Relaxed surfaces of BiS3Hg3SeBr (Pm)

Miller indices refer to the conventional cell with roughly a = 7.2 Å, b = 4.2 Å, c = 16.9 Å, beta = 90.0°. A slab's termination, or an adsorbate's site, needn't be the most stable one. Unless it was free, the lattice is the bulk crystal's, which may come from another functional.

A (001) slab (2 Bi, 2 Br, 6 Hg, 6 S and 2 Se atoms), relaxed in r2SCAN+rVV10 with the first 6 atoms held:
18
Lattice="4.2208 0 0 0 7.245 0 0 0 28.3379" pbc="T T F"
Hg 0 4.892 11.814
Hg 2.11 1.085 12.036
S 0 4.361 14.361
S 2.11 0.632 14.519
Bi 2.11 3.058 15.85
Bi 0 6.538 15.955
Se 0 6.987 7.206
Br 2.11 3.244 7.847
Hg 2.11 5.945 8.339
Hg 0 1.565 8.919
S 2.11 5.951 10.964
S 0 2.301 11.242
S 0 1.95 17.32
S 2.11 5.448 17.437
Hg 0 3.144 19.412
Hg 2.11 6.094 20.084
Br 2.11 1.458 20.644
Se 0 4.943 21.115
